Relaxed structures from a DFT study of WO2Cl2 adsorbed on Si-terminated tetragonal WSi2(112)

They can include metastable forms and reference structures, such as a clean host or a free molecule. Learned potentials proposed many of the starting structures, and made any amorphous part.

A slab (Cl2O2Si60W25), relaxed in rev-vdW-DF2 with the first 48 atoms held:
89
Lattice="12.8777 0 0 -3.2607 9.6582 0 0 0 25" pbc="T T F"
Si 3.079 3.092 6
Si 9.518 3.092 6
Si -0.154 6.311 6
Si 6.285 6.311 6
Si 3.051 9.531 6
Si 9.49 9.531 6
Si 5.51 2.3 6.67
Si 11.949 2.3 6.67
Si 2.276 5.519 6.67
Si 8.715 5.519 6.67
Si -0.957 8.739 6.67
Si 5.482 8.739 6.67
W 1.479 1.485 7.322
W 7.918 1.485 7.322
W 4.685 4.705 7.322
W 11.124 4.705 7.322
W 1.451 7.924 7.322
W 7.89 7.924 7.322
Si 3.887 0.671 7.973
Si 10.326 0.671 7.973
Si 0.654 3.89 7.973
Si 7.093 3.89 7.973
Si 3.86 7.109 7.973
Si 10.299 7.109 7.973
Si 3.085 3.098 8.643
Si 9.524 3.098 8.643
Si -0.148 6.317 8.643
Si 6.29 6.317 8.643
Si 3.057 9.537 8.643
Si 9.496 9.537 8.643
W 5.493 2.283 9.294
W 11.932 2.283 9.294
W 2.26 5.503 9.294
W 8.699 5.503 9.294
W -0.973 8.722 9.294
W 5.465 8.722 9.294
Si 1.462 1.468 9.946
Si 7.901 1.468 9.946
Si 4.668 4.688 9.946
Si 11.107 4.688 9.946
Si 1.435 7.907 9.946
Si 7.874 7.907 9.946
Si 3.893 0.676 10.616
Si 10.332 0.676 10.616
Si 0.66 3.896 10.616
Si 7.099 3.896 10.616
Si 3.866 7.115 10.616
Si 10.304 7.115 10.616
W 3.074 3.086 11.276
W 9.515 3.099 11.281
W -0.161 6.313 11.281
W 6.279 6.306 11.274
W 3.052 9.525 11.271
W 9.492 9.511 11.272
Si 5.503 2.298 11.873
Si 11.949 2.294 11.885
Si 2.269 5.509 11.881
Si 8.702 5.517 11.875
Si -0.97 8.742 11.91
Si 5.472 8.739 11.88
Si 4.667 4.666 12.747
Si 1.476 7.921 12.665
Si 7.85 7.889 12.746
Si 1.476 1.44 12.769
Si 7.898 1.453 12.77
Si 11.112 4.662 12.754
W 3.929 0.697 13.182
W 10.354 0.704 13.173
W 0.688 3.917 13.18
W 7.106 3.924 13.176
W 3.882 7.142 13.184
W 10.32 7.139 13.282
Si 3.079 3.016 13.901
Si 9.533 3.047 13.889
Si -0.085 6.249 13.873
Si 6.279 6.273 13.891
Si 3.055 9.481 13.899
Si 9.469 9.532 13.862
Si -0.714 2.213 14.411
Si 5.707 2.218 14.356
Si 2.55 5.372 14.388
Si 5.685 8.659 14.39
Si 8.831 5.348 14.477
Si -0.499 8.566 14.542
W 10.289 7.189 15.819
O 8.979 5.762 16.09
O -1.101 8.398 16.113
Cl -1.091 5.564 16.613
Cl 8.785 8.681 16.741

A slab (Cl2O2Si60W25), relaxed in rev-vdW-DF2 with the first 48 atoms held:
89
Lattice="12.8777 0 0 -3.2607 9.6582 0 0 0 25" pbc="T T F"
Si 3.079 3.092 6
Si 9.518 3.092 6
Si -0.154 6.311 6
Si 6.285 6.311 6
Si 3.051 9.531 6
Si 9.49 9.531 6
Si 5.51 2.3 6.67
Si 11.949 2.3 6.67
Si 2.276 5.519 6.67
Si 8.715 5.519 6.67
Si -0.957 8.739 6.67
Si 5.482 8.739 6.67
W 1.479 1.485 7.322
W 7.918 1.485 7.322
W 4.685 4.705 7.322
W 11.124 4.705 7.322
W 1.451 7.924 7.322
W 7.89 7.924 7.322
Si 3.887 0.671 7.973
Si 10.326 0.671 7.973
Si 0.654 3.89 7.973
Si 7.093 3.89 7.973
Si 3.86 7.109 7.973
Si 10.299 7.109 7.973
Si 3.085 3.098 8.643
Si 9.524 3.098 8.643
Si -0.148 6.317 8.643
Si 6.29 6.317 8.643
Si 3.057 9.537 8.643
Si 9.496 9.537 8.643
W 5.493 2.283 9.294
W 11.932 2.283 9.294
W 2.26 5.503 9.294
W 8.699 5.503 9.294
W -0.973 8.722 9.294
W 5.465 8.722 9.294
Si 1.462 1.468 9.946
Si 7.901 1.468 9.946
Si 4.668 4.688 9.946
Si 11.107 4.688 9.946
Si 1.435 7.907 9.946
Si 7.874 7.907 9.946
Si 3.893 0.676 10.616
Si 10.332 0.676 10.616
Si 0.66 3.896 10.616
Si 7.099 3.896 10.616
Si 3.866 7.115 10.616
Si 10.304 7.115 10.616
W 3.082 3.082 11.266
W 9.519 3.07 11.286
W -0.163 6.31 11.271
W 6.282 6.318 11.276
W 3.048 9.525 11.273
W 9.48 9.532 11.296
Si 5.502 2.299 11.879
Si 11.929 2.312 11.869
Si 2.275 5.518 11.863
Si 8.712 5.516 11.883
Si -0.968 8.73 11.881
Si 5.473 8.739 11.866
Si 1.502 1.471 12.683
Si 1.427 7.883 12.738
Si 7.893 1.44 12.77
Si 4.666 4.667 12.767
Si 11.116 4.656 12.773
Si 7.875 7.886 12.764
W 0.702 3.925 13.145
W 3.909 0.702 13.185
W 7.121 3.918 13.173
W 3.867 7.136 13.155
W 10.331 7.135 13.191
W 10.362 0.704 13.33
Si 3.084 3.05 13.892
Si 9.5 3.06 13.903
Si -0.15 6.234 13.895
Si 6.302 6.254 13.882
Si 9.513 9.449 13.91
Si 3.034 9.481 13.885
Si 2.451 5.45 14.347
Si -0.487 2.13 14.4
Si 5.735 2.204 14.383
Si 8.938 5.413 14.397
Si 5.558 8.542 14.428
Si -0.692 8.601 14.381
W 10.197 0.523 16.009
O 5.583 8.847 16.082
Cl 12.04 2.424 16.527
O 8.251 9.23 16.575
Cl 8.88 2.054 17.166

A slab (Cl2O2Si60W25), relaxed in rev-vdW-DF2 with the first 48 atoms held:
89
Lattice="12.8777 0 0 -3.2607 9.6582 0 0 0 25" pbc="T T F"
Si 3.079 3.092 6
Si 9.518 3.092 6
Si -0.154 6.311 6
Si 6.285 6.311 6
Si 3.051 9.531 6
Si 9.49 9.531 6
Si 5.51 2.3 6.67
Si 11.949 2.3 6.67
Si 2.276 5.519 6.67
Si 8.715 5.519 6.67
Si -0.957 8.739 6.67
Si 5.482 8.739 6.67
W 1.479 1.485 7.322
W 7.918 1.485 7.322
W 4.685 4.705 7.322
W 11.124 4.705 7.322
W 1.451 7.924 7.322
W 7.89 7.924 7.322
Si 3.887 0.671 7.973
Si 10.326 0.671 7.973
Si 0.654 3.89 7.973
Si 7.093 3.89 7.973
Si 3.86 7.109 7.973
Si 10.299 7.109 7.973
Si 3.085 3.098 8.643
Si 9.524 3.098 8.643
Si -0.148 6.317 8.643
Si 6.29 6.317 8.643
Si 3.057 9.537 8.643
Si 9.496 9.537 8.643
W 5.493 2.283 9.294
W 11.932 2.283 9.294
W 2.26 5.503 9.294
W 8.699 5.503 9.294
W -0.973 8.722 9.294
W 5.465 8.722 9.294
Si 1.462 1.468 9.946
Si 7.901 1.468 9.946
Si 4.668 4.688 9.946
Si 11.107 4.688 9.946
Si 1.435 7.907 9.946
Si 7.874 7.907 9.946
Si 3.893 0.676 10.616
Si 10.332 0.676 10.616
Si 0.66 3.896 10.616
Si 7.099 3.896 10.616
Si 3.866 7.115 10.616
Si 10.304 7.115 10.616
W 3.068 3.09 11.284
W 9.517 3.098 11.27
W -0.168 6.307 11.274
W 6.281 6.304 11.28
W 3.056 9.518 11.269
W 9.492 9.514 11.278
Si 5.507 2.295 11.868
Si 11.95 2.295 11.888
Si 2.237 5.513 11.902
Si 8.695 5.518 11.867
Si -0.983 8.734 11.886
Si 5.477 8.734 11.881
Si 1.508 7.899 12.614
Si 4.664 4.665 12.734
Si 11.137 4.687 12.689
Si 1.481 1.438 12.757
Si 7.9 1.439 12.766
Si 7.869 7.873 12.766
W 3.941 0.695 13.147
W 10.365 0.691 13.175
W 0.678 3.927 13.209
W 7.101 3.914 13.163
W 3.888 7.139 13.19
W 10.312 7.149 13.335
Si 3.077 2.998 13.906
Si 9.546 2.993 13.855
Si 6.282 6.246 13.903
Si 3.06 9.474 13.894
Si 9.48 9.504 13.884
Si 5.712 2.204 14.348
Si -0.355 8.427 14.342
Si -0.66 2.16 14.409
Si 8.902 5.206 14.417
Si 2.576 5.361 14.389
Si -0.243 6.024 14.382
Si 5.741 8.611 14.389
W 10.375 6.9 15.855
O -0.912 5.9 15.996
O 9.176 5.459 16.071
Cl -0.861 8.737 16.533
Cl 8.889 8.319 16.959
